Relaxed structures from a DFT study of an adlayer of OH on Al-terminated θ-CuAl2(001)

They can include metastable forms and reference structures, such as a clean host or a free molecule. Learned potentials proposed many of the starting structures, and made any amorphous part.

A slab (Al64Cu24H22O22), relaxed in rev-vdW-DF2 with the first 48 atoms held:
132
Lattice="12.0884 0 0 0 12.0884 0 0 0 25" pbc="T T F"
Al 3.979 0.957 6
Al 10.023 0.957 6
Al 0.957 2.065 6
Al 7.001 2.065 6
Al 5.088 3.979 6
Al 11.132 3.979 6
Al 2.065 5.088 6
Al 8.11 5.088 6
Al 3.979 7.001 6
Al 10.023 7.001 6
Al 0.957 8.11 6
Al 7.001 8.11 6
Al 5.088 10.023 6
Al 11.132 10.023 6
Al 2.065 11.132 6
Al 8.11 11.132 6
Cu 0 0 7.218
Cu 6.044 0 7.218
Cu 3.022 3.022 7.218
Cu 9.066 3.022 7.218
Cu 0 6.044 7.218
Cu 6.044 6.044 7.218
Cu 3.022 9.066 7.218
Cu 9.066 9.066 7.218
Al 2.065 0.957 8.435
Al 8.11 0.957 8.435
Al 5.088 2.065 8.435
Al 11.132 2.065 8.435
Al 0.957 3.979 8.435
Al 7.001 3.979 8.435
Al 3.979 5.088 8.435
Al 10.023 5.088 8.435
Al 2.065 7.001 8.435
Al 8.11 7.001 8.435
Al 5.088 8.11 8.435
Al 11.132 8.11 8.435
Al 0.957 10.023 8.435
Al 7.001 10.023 8.435
Al 3.979 11.132 8.435
Al 10.023 11.132 8.435
Cu 0 0 9.653
Cu 6.044 0 9.653
Cu 3.022 3.022 9.653
Cu 9.066 3.022 9.653
Cu 0 6.044 9.653
Cu 6.044 6.044 9.653
Cu 3.022 9.066 9.653
Cu 9.066 9.066 9.653
Al 3.89 0.903 10.744
Al 3.834 6.844 10.732
Al 9.864 6.92 10.651
Al 5.149 9.967 10.683
Al 10.018 0.903 10.83
Al 0.929 2.03 10.837
Al 5.148 3.858 10.777
Al 11.145 3.946 10.812
Al 7.124 2.044 10.883
Al 7.032 8.04 10.94
Al 11.093 10.029 10.887
Al 1.968 11.011 10.9
Al 1.841 4.899 11.048
Al 7.977 4.956 11.023
Al 0.958 8.097 10.953
Al 8.031 11.072 10.969
Cu 12.039 0.003 12.002
Cu 6.04 0.214 12.026
Cu 11.823 6.099 11.991
Cu 9.189 2.923 12.061
Cu 5.918 6 12.144
Cu 3.065 9.033 12.102
Cu 9.024 9.152 12.168
Cu 2.839 2.71 12.351
Al 3.92 4.737 13.039
Al 4.637 10.663 13.135
Al 9.926 4.94 13.188
Al 1.88 0.428 13.343
Al 10.386 7.503 13.332
Al 4.431 7.538 13.35
Al 4.481 1.232 13.55
Al 7.814 6.916 13.528
Al 10.665 1.747 13.631
Al 7.818 1.478 13.681
Al 1.201 6.298 13.726
Al 10.645 10.502 13.686
Al 6.508 4.495 13.983
O 3.047 6.181 13.996
O 3.467 11.779 13.988
Al 1.668 9.224 14.054
Al 7.757 10.063 14.183
O 10.484 0.081 14.396
Al 1.572 3.272 14.369
O 5.851 10.138 14.435
O 6.856 2.817 14.503
O 0.161 10.117 14.555
O 7.634 11.952 14.649
O 12.04 2.43 14.666
O 4.818 4.533 14.723
O 7.488 8.248 14.84
O 9.252 2.026 14.907
O 0.896 4.914 14.888
O 1.149 7.692 14.898
H 5.536 9.294 14.871
H 6.031 2.405 15.03
O 10.239 4.775 15.045
O 7.515 5.592 15.027
H 3.253 6.141 14.956
H 0.44 10.988 14.989
O 1.218 0.347 15.128
H 0.316 1.548 15.08
H 8.924 2.911 15.136
H 11.998 4.871 15.052
O 9.415 10.04 15.114
H 6.77 12.012 15.109
H 9.934 0.087 15.207
O 10.666 7.632 15.174
H 0.194 7.787 15.239
O 4.634 7.916 15.15
O 4.904 1.602 15.279
H 4.404 3.861 15.31
H 8.389 5.257 15.344
H 3.171 10.669 15.264
H 10.449 3.891 15.407
H 9.716 9.143 15.409
H 10.485 6.749 15.56
H 5.331 7.42 15.617
O 2.741 9.814 15.579
H 7.874 7.993 15.697
H 3.468 9.133 15.698
H 1.898 0.477 15.812
H 4.119 1.95 15.768
O 2.612 2.959 15.821
H 2.273 3.335 16.651

A slab (Al64Cu24H23O23), relaxed in rev-vdW-DF2 with the first 48 atoms held:
134
Lattice="12.0884 0 0 0 12.0884 0 0 0 25" pbc="T T F"
Al 3.979 0.957 6
Al 10.023 0.957 6
Al 0.957 2.065 6
Al 7.001 2.065 6
Al 5.088 3.979 6
Al 11.132 3.979 6
Al 2.065 5.088 6
Al 8.11 5.088 6
Al 3.979 7.001 6
Al 10.023 7.001 6
Al 0.957 8.11 6
Al 7.001 8.11 6
Al 5.088 10.023 6
Al 11.132 10.023 6
Al 2.065 11.132 6
Al 8.11 11.132 6
Cu 0 0 7.218
Cu 6.044 0 7.218
Cu 3.022 3.022 7.218
Cu 9.066 3.022 7.218
Cu 0 6.044 7.218
Cu 6.044 6.044 7.218
Cu 3.022 9.066 7.218
Cu 9.066 9.066 7.218
Al 2.065 0.957 8.435
Al 8.11 0.957 8.435
Al 5.088 2.065 8.435
Al 11.132 2.065 8.435
Al 0.957 3.979 8.435
Al 7.001 3.979 8.435
Al 3.979 5.088 8.435
Al 10.023 5.088 8.435
Al 2.065 7.001 8.435
Al 8.11 7.001 8.435
Al 5.088 8.11 8.435
Al 11.132 8.11 8.435
Al 0.957 10.023 8.435
Al 7.001 10.023 8.435
Al 3.979 11.132 8.435
Al 10.023 11.132 8.435
Cu 0 0 9.653
Cu 6.044 0 9.653
Cu 3.022 3.022 9.653
Cu 9.066 3.022 9.653
Cu 0 6.044 9.653
Cu 6.044 6.044 9.653
Cu 3.022 9.066 9.653
Cu 9.066 9.066 9.653
Al 8.255 5.259 10.66
Al 9.98 0.906 10.838
Al 3.957 0.968 10.833
Al 7.008 2.055 10.818
Al 11.2 4.018 10.836
Al 3.866 6.947 10.792
Al 0.903 8.113 10.817
Al 6.943 8.173 10.781
Al 2.04 11.143 10.771
Al 1.006 2.062 10.903
Al 5.049 4.022 10.917
Al 5.01 10.053 10.86
Al 8.056 11.073 10.908
Al 1.984 5.003 10.961
Al 10.171 7.154 11.046
Al 11.005 10.099 11.002
Cu 9.095 3.129 11.912
Cu 5.997 6.164 11.988
Cu 5.903 0.013 12.065
Cu 12.068 0.072 12.097
Cu 2.941 9.044 12.078
Cu 3.106 3.026 12.161
Cu 8.881 9.031 12.178
Cu 0.012 6.014 12.253
Al 7.134 4.22 12.865
Al 5.052 8.143 13.103
Al 2.219 1.007 13.246
Al 3.837 11.029 13.252
Al 11.302 2.073 13.401
Al 1.176 10.466 13.39
Al 7.76 7.097 13.518
Al 1.725 7.472 13.519
Al 4.245 5.463 13.582
O 9.563 2.693 13.804
Al 10.526 8.722 13.849
Al 10.319 11.649 13.766
Al 4.789 2.569 13.884
Al 7.536 10.435 13.858
O 6.761 0.058 14.002
O 0.287 8.779 14.029
O 6.045 9.382 14.02
Al 8.229 1.26 14.127
O 6.812 2.762 14.078
O 7.972 5.315 14.062
Al 1.651 4.551 14.235
O 0.348 3.196 14.277
H 9.668 3.449 14.493
Al 11.145 5.803 14.508
O 4.643 7.029 14.546
H 5.975 0.368 14.616
H 5.397 9.822 14.696
H 0.878 2.456 14.796
O 4.781 4.177 14.811
H 8.584 5.068 14.812
O 11.098 0.883 14.872
O 10.409 10.207 14.894
O 1.866 1.334 15.027
H 6.831 3.045 15.024
H 0.488 9.123 14.955
O 4.1 10.543 15.041
H 3.806 7.34 15.052
O 10.353 7.352 15.06
O 4.899 1.317 15.152
O 2.371 7.818 15.22
O 1.231 10.766 15.183
O 7.815 7.571 15.299
H 3.599 9.738 15.291
H 1.365 0.551 15.371
H 3.928 4.098 15.429
O 10.032 4.645 15.378
H 9.407 7.327 15.435
H 9.46 10.232 15.39
H 4.088 0.876 15.464
O 0.584 5.644 15.482
H 10.441 1.159 15.558
O 8.05 10.274 15.595
H 2.125 10.803 15.566
O 2.504 3.939 15.767
H 7.161 7.067 15.815
H 7.84 9.344 15.848
O 8.488 1.473 15.88
H 2.41 2.973 15.911
H 1.904 7.31 15.907
H 10.269 4.298 16.253
H 0.692 5.203 16.347
H 8.119 0.781 16.453

A slab (Al64Cu24H23O23), relaxed in rev-vdW-DF2 with the first 48 atoms held:
134
Lattice="12.0884 0 0 0 12.0884 0 0 0 25" pbc="T T F"
Al 3.979 0.957 6
Al 10.023 0.957 6
Al 0.957 2.065 6
Al 7.001 2.065 6
Al 5.088 3.979 6
Al 11.132 3.979 6
Al 2.065 5.088 6
Al 8.11 5.088 6
Al 3.979 7.001 6
Al 10.023 7.001 6
Al 0.957 8.11 6
Al 7.001 8.11 6
Al 5.088 10.023 6
Al 11.132 10.023 6
Al 2.065 11.132 6
Al 8.11 11.132 6
Cu 0 0 7.218
Cu 6.044 0 7.218
Cu 3.022 3.022 7.218
Cu 9.066 3.022 7.218
Cu 0 6.044 7.218
Cu 6.044 6.044 7.218
Cu 3.022 9.066 7.218
Cu 9.066 9.066 7.218
Al 2.065 0.957 8.435
Al 8.11 0.957 8.435
Al 5.088 2.065 8.435
Al 11.132 2.065 8.435
Al 0.957 3.979 8.435
Al 7.001 3.979 8.435
Al 3.979 5.088 8.435
Al 10.023 5.088 8.435
Al 2.065 7.001 8.435
Al 8.11 7.001 8.435
Al 5.088 8.11 8.435
Al 11.132 8.11 8.435
Al 0.957 10.023 8.435
Al 7.001 10.023 8.435
Al 3.979 11.132 8.435
Al 10.023 11.132 8.435
Cu 0 0 9.653
Cu 6.044 0 9.653
Cu 3.022 3.022 9.653
Cu 9.066 3.022 9.653
Cu 0 6.044 9.653
Cu 6.044 6.044 9.653
Cu 3.022 9.066 9.653
Cu 9.066 9.066 9.653
Al 8.264 5.264 10.646
Al 6.994 2.086 10.813
Al 11.188 3.974 10.795
Al 3.887 6.958 10.817
Al 6.953 8.191 10.781
Al 5.018 10.057 10.845
Al 2.043 11.123 10.765
Al 10.006 0.906 10.851
Al 3.959 0.977 10.879
Al 0.989 2.047 10.881
Al 0.952 8.05 10.89
Al 8.074 11.099 10.874
Al 5.027 4.059 10.967
Al 1.986 5.016 10.975
Al 10.16 7.171 11.028
Al 11.046 10.066 10.99
Cu 9.092 3.098 11.917
Cu 5.956 0.035 12.046
Cu 6.013 6.218 12.016
Cu 0.011 0.021 12.107
Cu 3.046 3.043 12.148
Cu 12.048 5.955 12.137
Cu 2.956 9.017 12.115
Cu 8.887 9.087 12.174
Al 7.198 4.298 12.879
Al 2.175 1.009 13.213
Al 5.111 8.258 13.151
Al 3.861 11.089 13.169
Al 11.306 1.974 13.431
Al 1.217 10.362 13.408
Al 7.816 7.158 13.501
Al 4.26 5.68 13.661
Al 1.824 7.258 13.734
Al 10.28 11.572 13.696
Al 4.812 2.735 13.814
O 9.607 2.683 13.819
Al 10.56 8.669 13.777
Al 7.571 10.544 13.891
O 6.769 0.156 13.991
Al 1.707 4.394 14.009
O 8.149 5.38 14.015
O 0.335 8.626 14.03
Al 8.236 1.326 14.13
O 6.872 2.875 14.104
O 6.058 9.526 14.066
O 0.326 3.126 14.31
Al 11.123 5.765 14.354
H 9.737 3.446 14.504
H 5.955 0.529 14.572
O 4.75 7.198 14.65
H 5.399 9.945 14.739
O 4.792 4.316 14.785
O 11.08 0.774 14.878
H 0.837 2.436 14.869
H 8.614 5.139 14.855
O 10.502 10.144 14.872
O 1.98 1.298 15.016
O 0.733 5.822 15.047
O 10.367 7.306 15.005
H 0.423 8.782 15.002
O 4.193 10.856 14.952
O 4.944 1.482 15.075
H 6.841 3.14 15.053
H 3.924 7.513 15.173
O 1.371 10.676 15.22
H 4.144 0.982 15.324
O 7.81 7.62 15.276
H 1.679 0.441 15.402
H 3.916 4.187 15.376
O 10.168 4.616 15.386
H 9.451 7.296 15.428
O 2.417 7.823 15.396
H 9.553 10.191 15.378
H 10.394 1.052 15.542
H 3.376 10.758 15.48
O 2.505 3.972 15.631
H 2.357 8.776 15.6
O 8.149 10.313 15.604
H 0.495 10.814 15.636
H 7.049 7.231 15.745
H 7.903 9.383 15.832
O 8.54 1.446 15.882
H 2.448 3.018 15.852
H 1.06 5.884 15.97
H 10.587 4.218 16.165
H 8.146 0.747 16.43

A slab (Al64Cu24H23O23), relaxed in rev-vdW-DF2 with the first 48 atoms held:
134
Lattice="12.0884 0 0 0 12.0884 0 0 0 25" pbc="T T F"
Al 3.979 0.957 6
Al 10.023 0.957 6
Al 0.957 2.065 6
Al 7.001 2.065 6
Al 5.088 3.979 6
Al 11.132 3.979 6
Al 2.065 5.088 6
Al 8.11 5.088 6
Al 3.979 7.001 6
Al 10.023 7.001 6
Al 0.957 8.11 6
Al 7.001 8.11 6
Al 5.088 10.023 6
Al 11.132 10.023 6
Al 2.065 11.132 6
Al 8.11 11.132 6
Cu 0 0 7.218
Cu 6.044 0 7.218
Cu 3.022 3.022 7.218
Cu 9.066 3.022 7.218
Cu 0 6.044 7.218
Cu 6.044 6.044 7.218
Cu 3.022 9.066 7.218
Cu 9.066 9.066 7.218
Al 2.065 0.957 8.435
Al 8.11 0.957 8.435
Al 5.088 2.065 8.435
Al 11.132 2.065 8.435
Al 0.957 3.979 8.435
Al 7.001 3.979 8.435
Al 3.979 5.088 8.435
Al 10.023 5.088 8.435
Al 2.065 7.001 8.435
Al 8.11 7.001 8.435
Al 5.088 8.11 8.435
Al 11.132 8.11 8.435
Al 0.957 10.023 8.435
Al 7.001 10.023 8.435
Al 3.979 11.132 8.435
Al 10.023 11.132 8.435
Cu 0 0 9.653
Cu 6.044 0 9.653
Cu 3.022 3.022 9.653
Cu 9.066 3.022 9.653
Cu 0 6.044 9.653
Cu 6.044 6.044 9.653
Cu 3.022 9.066 9.653
Cu 9.066 9.066 9.653
Al 8.256 5.249 10.631
Al 10.018 0.901 10.84
Al 6.967 2.124 10.757
Al 11.183 3.986 10.802
Al 3.857 6.981 10.816
Al 6.95 8.161 10.785
Al 5.049 10.053 10.809
Al 2.055 11.131 10.768
Al 3.995 0.984 10.886
Al 0.991 2.027 10.889
Al 5.023 4.07 10.926
Al 1.995 5.008 10.882
Al 0.981 8.051 10.915
Al 8.098 11.091 10.867
Al 10.177 7.141 11.043
Al 11.049 10.037 10.983
Cu 9.068 3.103 11.925
Cu 6.033 0.055 12.021
Cu 5.905 6.227 12.038
Cu 3.124 3.006 12.146
Cu 8.898 9.046 12.147
Cu 2.973 9.056 12.105
Cu 0.001 12.038 12.147
Cu 0.018 5.984 12.198
Al 7.147 4.36 12.864
Al 3.896 11.186 13.05
Al 2.136 1.037 13.225
Al 11.205 2.04 13.232
Al 5.07 8.29 13.151
Al 7.81 7.155 13.439
Al 1.266 10.28 13.433
Al 1.682 4.32 13.597
Al 4.166 5.746 13.748
Al 7.556 10.498 13.729
O 9.462 2.581 13.85
Al 10.529 8.737 13.829
O 8.195 5.415 13.922
O 6.934 0.195 13.977
Al 4.748 2.812 14.033
O 6.561 3.136 14.017
O 0.026 3.44 14.031
O 6.025 9.569 14.032
O 0.326 8.588 14.144
Al 10.583 11.64 14.135
Al 1.617 7.09 14.162
H 6.109 0.63 14.52
Al 8.507 1.059 14.464
Al 11.127 5.748 14.455
H 9.607 3.311 14.554
H 5.352 10.094 14.638
O 4.723 7.27 14.691
H 8.678 5.141 14.75
O 11.342 1.053 14.925
H 7.013 2.894 14.896
O 10.22 7.288 14.923
O 4.261 11.039 14.858
O 1.87 1.247 15.029
H 0.093 3.195 14.979
O 4.474 4.386 14.979
O 10.54 10.101 14.978
H 0.237 1.029 15.14
O 5.045 1.438 15.126
H 0.264 8.922 15.077
O 7.649 7.616 15.226
O 1.64 10.583 15.199
H 4.432 0.683 15.267
H 3.949 7.626 15.252
H 3.395 10.778 15.259
H 3.558 4.285 15.429
O 10.078 4.587 15.398
H 9.356 7.278 15.416
H 1.975 0.367 15.462
O 2.035 4.001 15.451
O 0.503 6.115 15.491
O 8.07 10.13 15.528
H 9.104 10.142 15.536
H 2.016 3.031 15.643
H 6.793 7.307 15.582
O 2.45 7.954 15.603
H 7.821 9.136 15.603
H 1.913 9.736 15.631
H 1.024 5.327 15.82
O 7.962 1.976 15.89
H 10.161 4.484 16.359
H 2.173 7.542 16.44
H 7.317 1.567 16.489

A slab (Al64Cu24H24O24), relaxed in rev-vdW-DF2 with the first 48 atoms held:
136
Lattice="12.0884 0 0 0 12.0884 0 0 0 25" pbc="T T F"
Al 3.979 0.957 6
Al 10.023 0.957 6
Al 0.957 2.065 6
Al 7.001 2.065 6
Al 5.088 3.979 6
Al 11.132 3.979 6
Al 2.065 5.088 6
Al 8.11 5.088 6
Al 3.979 7.001 6
Al 10.023 7.001 6
Al 0.957 8.11 6
Al 7.001 8.11 6
Al 5.088 10.023 6
Al 11.132 10.023 6
Al 2.065 11.132 6
Al 8.11 11.132 6
Cu 0 0 7.218
Cu 6.044 0 7.218
Cu 3.022 3.022 7.218
Cu 9.066 3.022 7.218
Cu 0 6.044 7.218
Cu 6.044 6.044 7.218
Cu 3.022 9.066 7.218
Cu 9.066 9.066 7.218
Al 2.065 0.957 8.435
Al 8.11 0.957 8.435
Al 5.088 2.065 8.435
Al 11.132 2.065 8.435
Al 0.957 3.979 8.435
Al 7.001 3.979 8.435
Al 3.979 5.088 8.435
Al 10.023 5.088 8.435
Al 2.065 7.001 8.435
Al 8.11 7.001 8.435
Al 5.088 8.11 8.435
Al 11.132 8.11 8.435
Al 0.957 10.023 8.435
Al 7.001 10.023 8.435
Al 3.979 11.132 8.435
Al 10.023 11.132 8.435
Cu 0 0 9.653
Cu 6.044 0 9.653
Cu 3.022 3.022 9.653
Cu 9.066 3.022 9.653
Cu 0 6.044 9.653
Cu 6.044 6.044 9.653
Cu 3.022 9.066 9.653
Cu 9.066 9.066 9.653
Al 3.965 0.922 10.776
Al 10.009 0.922 10.775
Al 1.019 1.999 10.848
Al 7.063 2 10.848
Al 5.241 3.901 10.8
Al 11.286 3.901 10.8
Al 3.965 6.967 10.775
Al 10.009 6.966 10.776
Al 1.018 8.044 10.848
Al 7.063 8.043 10.848
Al 5.242 9.945 10.8
Al 11.286 9.946 10.8
Al 2.033 5.083 10.935
Al 8.077 5.084 10.936
Al 2.033 11.129 10.936
Al 8.077 11.128 10.935
Cu 3.173 3.027 11.956
Cu 9.218 3.027 11.956
Cu 3.174 9.072 11.956
Cu 9.217 9.071 11.956
Cu 0.058 0.098 12.224
Cu 6.104 0.098 12.226
Cu 0.06 6.142 12.226
Cu 6.102 6.142 12.224
Al 3.996 5.069 12.964
Al 10.042 5.069 12.964
Al 3.998 11.113 12.964
Al 10.04 11.113 12.964
Al 4.742 1.79 13.315
Al 10.785 1.788 13.317
Al 4.741 7.832 13.316
Al 10.786 7.834 13.315
Al 0.673 4.166 13.495
Al 6.719 4.164 13.491
Al 0.675 10.209 13.491
Al 6.717 10.21 13.495
O 1.956 2.857 13.783
O 8.001 2.856 13.783
O 1.957 8.9 13.783
O 8 8.902 13.783
Al 1.57 1.025 14.317
Al 7.613 1.024 14.317
Al 1.569 7.068 14.317
Al 7.614 7.069 14.316
O 5.564 3.002 14.435
O 11.607 3 14.437
H 2.658 3.28 14.354
H 8.703 3.277 14.355
O 5.563 9.044 14.437
O 11.609 9.046 14.435
H 2.658 9.321 14.355
H 8.702 9.324 14.354
O 3.452 1.062 14.536
O 9.495 1.06 14.538
O 3.451 7.104 14.538
O 9.496 7.106 14.535
O 3.727 4.66 14.79
O 9.774 4.663 14.791
O 1.265 5.278 14.849
O 7.313 5.277 14.843
O 3.73 10.707 14.791
O 9.771 10.704 14.79
O 1.268 11.322 14.843
O 7.309 11.322 14.849
H 3.771 0.243 15.019
H 9.813 0.24 15.02
H 4.471 4.058 15.041
H 10.515 4.06 15.044
H 3.769 6.284 15.02
H 9.815 6.287 15.019
H 4.471 10.104 15.044
H 10.515 10.102 15.041
H 0.055 2.522 15.245
H 6.1 2.523 15.245
H 0.056 8.568 15.245
H 6.1 8.566 15.245
H 2.061 4.933 15.325
H 8.11 4.933 15.316
H 2.066 10.977 15.316
H 8.105 10.977 15.324
O 0.89 1.63 15.92
O 6.933 1.633 15.92
O 0.889 7.677 15.92
O 6.934 7.674 15.92
H 1.497 2.079 16.53
H 7.538 2.082 16.531
H 1.494 8.127 16.531
H 7.541 8.123 16.53

A slab (Al64Cu24H24O24), relaxed in rev-vdW-DF2 with the first 48 atoms held:
136
Lattice="12.0884 0 0 0 12.0884 0 0 0 25" pbc="T T F"
Al 3.979 0.957 6
Al 10.023 0.957 6
Al 0.957 2.065 6
Al 7.001 2.065 6
Al 5.088 3.979 6
Al 11.132 3.979 6
Al 2.065 5.088 6
Al 8.11 5.088 6
Al 3.979 7.001 6
Al 10.023 7.001 6
Al 0.957 8.11 6
Al 7.001 8.11 6
Al 5.088 10.023 6
Al 11.132 10.023 6
Al 2.065 11.132 6
Al 8.11 11.132 6
Cu 0 0 7.218
Cu 6.044 0 7.218
Cu 3.022 3.022 7.218
Cu 9.066 3.022 7.218
Cu 0 6.044 7.218
Cu 6.044 6.044 7.218
Cu 3.022 9.066 7.218
Cu 9.066 9.066 7.218
Al 2.065 0.957 8.435
Al 8.11 0.957 8.435
Al 5.088 2.065 8.435
Al 11.132 2.065 8.435
Al 0.957 3.979 8.435
Al 7.001 3.979 8.435
Al 3.979 5.088 8.435
Al 10.023 5.088 8.435
Al 2.065 7.001 8.435
Al 8.11 7.001 8.435
Al 5.088 8.11 8.435
Al 11.132 8.11 8.435
Al 0.957 10.023 8.435
Al 7.001 10.023 8.435
Al 3.979 11.132 8.435
Al 10.023 11.132 8.435
Cu 0 0 9.653
Cu 6.044 0 9.653
Cu 3.022 3.022 9.653
Cu 9.066 3.022 9.653
Cu 0 6.044 9.653
Cu 6.044 6.044 9.653
Cu 3.022 9.066 9.653
Cu 9.066 9.066 9.653
Al 3.947 0.919 10.726
Al 9.991 0.919 10.727
Al 3.947 6.963 10.726
Al 9.991 6.963 10.726
Al 1.004 2.003 10.84
Al 7.048 2.003 10.84
Al 5.225 3.927 10.848
Al 11.269 3.928 10.847
Al 1.004 8.047 10.84
Al 7.048 8.047 10.84
Al 5.225 9.972 10.847
Al 11.269 9.972 10.848
Al 2.059 5.099 10.934
Al 8.103 5.099 10.934
Al 2.059 11.144 10.934
Al 8.104 11.144 10.934
Cu 3.158 3.098 11.972
Cu 9.203 3.098 11.972
Cu 3.158 9.142 11.971
Cu 9.202 9.142 11.971
Cu 0.074 0.019 12.192
Cu 6.119 0.019 12.192
Cu 0.074 6.063 12.192
Cu 6.119 6.063 12.192
Al 4.831 1.808 13.123
Al 10.875 1.808 13.123
Al 3.997 5.117 13.127
Al 10.041 5.117 13.128
Al 4.831 7.852 13.123
Al 10.875 7.852 13.122
Al 3.997 11.162 13.127
Al 10.04 11.162 13.127
Al 0.699 4.075 13.464
Al 6.742 4.075 13.465
Al 0.698 10.119 13.464
Al 6.743 10.119 13.464
O 1.973 2.744 13.768
O 8.017 2.744 13.768
O 1.973 8.789 13.768
O 8.018 8.789 13.768
O 3.476 0.81 14.21
O 9.52 0.811 14.21
Al 1.537 0.885 14.159
Al 7.582 0.885 14.159
Al 1.538 6.93 14.159
O 3.476 6.856 14.21
Al 7.582 6.93 14.159
O 9.52 6.855 14.21
O 5.566 2.899 14.401
O 11.611 2.899 14.401
H 2.637 3.108 14.412
H 8.68 3.107 14.413
O 5.566 8.943 14.401
O 11.61 8.942 14.401
H 2.636 9.153 14.412
H 8.682 9.153 14.412
O 1.305 5.158 14.83
O 7.348 5.157 14.831
O 1.303 11.201 14.831
O 7.348 11.201 14.83
O 3.767 4.572 14.928
O 9.812 4.572 14.928
O 3.767 10.615 14.928
O 9.811 10.616 14.927
H 3.775 0.299 15.011
H 9.82 0.299 15.011
H 3.776 6.345 15.011
H 9.82 6.344 15.011
H 10.506 9.957 15.15
H 0.065 2.394 15.163
H 6.108 2.394 15.163
H 4.462 3.913 15.151
H 10.506 3.913 15.151
H 0.065 8.438 15.163
H 6.11 8.439 15.163
H 4.461 9.957 15.151
H 2.136 4.82 15.266
H 8.18 4.82 15.267
H 2.135 10.863 15.267
H 8.18 10.864 15.267
O 1.024 1.537 15.795
O 7.068 1.537 15.795
O 1.025 7.582 15.795
O 7.07 7.582 15.796
H 0.673 0.858 16.393
H 6.717 0.858 16.393
H 0.674 6.902 16.393
H 6.719 6.903 16.393

A slab (Al64Cu24H24O24), relaxed in rev-vdW-DF2 with the first 48 atoms held:
136
Lattice="12.0884 0 0 0 12.0884 0 0 0 25" pbc="T T F"
Al 3.979 0.957 6
Al 10.023 0.957 6
Al 0.957 2.065 6
Al 7.001 2.065 6
Al 5.088 3.979 6
Al 11.132 3.979 6
Al 2.065 5.088 6
Al 8.11 5.088 6
Al 3.979 7.001 6
Al 10.023 7.001 6
Al 0.957 8.11 6
Al 7.001 8.11 6
Al 5.088 10.023 6
Al 11.132 10.023 6
Al 2.065 11.132 6
Al 8.11 11.132 6
Cu 0 0 7.218
Cu 6.044 0 7.218
Cu 3.022 3.022 7.218
Cu 9.066 3.022 7.218
Cu 0 6.044 7.218
Cu 6.044 6.044 7.218
Cu 3.022 9.066 7.218
Cu 9.066 9.066 7.218
Al 2.065 0.957 8.435
Al 8.11 0.957 8.435
Al 5.088 2.065 8.435
Al 11.132 2.065 8.435
Al 0.957 3.979 8.435
Al 7.001 3.979 8.435
Al 3.979 5.088 8.435
Al 10.023 5.088 8.435
Al 2.065 7.001 8.435
Al 8.11 7.001 8.435
Al 5.088 8.11 8.435
Al 11.132 8.11 8.435
Al 0.957 10.023 8.435
Al 7.001 10.023 8.435
Al 3.979 11.132 8.435
Al 10.023 11.132 8.435
Cu 0 0 9.653
Cu 6.044 0 9.653
Cu 3.022 3.022 9.653
Cu 9.066 3.022 9.653
Cu 0 6.044 9.653
Cu 6.044 6.044 9.653
Cu 3.022 9.066 9.653
Cu 9.066 9.066 9.653
Al 11.254 3.861 10.647
Al 3.928 6.922 10.64
Al 9.901 0.855 10.698
Al 3.975 0.968 10.749
Al 10.051 7 10.73
Al 5.14 9.959 10.707
Al 5.144 3.942 10.788
Al 8.148 5.092 10.827
Al 0.966 8.105 10.78
Al 2.025 5.076 10.896
Al 7.064 8.047 10.88
Al 11.155 10.001 10.92
Al 2.071 11.111 10.873
Al 1.1 1.983 11.029
Al 7.009 1.955 10.967
Al 7.97 11.018 11.13
Cu 8.954 3.049 12.042
Cu 3.156 9.057 11.965
Cu 3.106 3.193 12.095
Cu 6.153 5.895 12.065
Cu 0.13 6.146 12.104
Cu 9.065 8.999 12.135
Cu 0.153 12.043 12.19
Cu 5.863 11.988 12.217
Al 10.949 1.95 12.91
Al 10.423 4.728 12.978
Al 4.862 7.615 12.969
Al 10.045 11.308 13.207
Al 4.141 1.398 13.34
Al 10.49 7.426 13.334
Al 4.277 4.93 13.414
Al 0.467 9.838 13.434
Al 4.74 10.224 13.406
Al 1.337 3.668 13.635
O 1.929 8.729 13.716
Al 7.204 2.602 13.765
Al 7.8 5.743 13.81
O 11.526 3.466 14.026
Al 1.64 6.843 14.048
O 5.74 8.793 13.996
Al 7.525 8.812 13.994
O 9.629 5.913 14.147
O 3.587 6.713 14.112
O 10.127 0.935 14.218
O 11.423 8.557 14.435
H 2.521 9.188 14.395
O 2.991 0.516 14.483
O 5.408 2.144 14.499
Al 1.147 0.611 14.587
Al 6.76 11.787 14.614
H 8.791 1.105 14.66
O 1.622 5.089 14.716
O 7.774 1.207 14.831
O 7.33 4.206 14.785
H 3.291 11.657 14.776
O 3.726 10.256 14.932
O 10.05 10.664 14.943
H 10.75 0.782 15.043
O 1.561 2.477 15.036
H 11.211 3.474 14.991
H 10.411 9.744 14.97
O 0.918 10.833 14.951
H 6.403 4.404 15.135
H 3.928 6.819 15.087
O 7.544 7.21 15.06
H 12.049 8.087 15.143
O 7.656 10.285 15.099
H 4.759 3.584 15.243
O 4.707 4.561 15.156
H 8.72 10.485 15.181
H 5.482 1.514 15.296
H 2.478 2.477 15.365
H 0.222 10.854 15.64
H 1.527 5.039 15.684
H 8.264 7.168 15.719
H 4.264 10.284 15.746
H 9.995 4.84 15.805
O 1.055 7.306 15.755
O 11.975 0.771 15.929
O 5.626 0.009 15.987
H 5.587 7.26 16.148
H 9.398 3.503 16.276
O 10.239 4 16.262
H 4.84 5.903 16.326
H 1.575 7.954 16.26
H 12.038 1.608 16.415
O 4.726 6.885 16.434
H 6.056 0.005 16.858
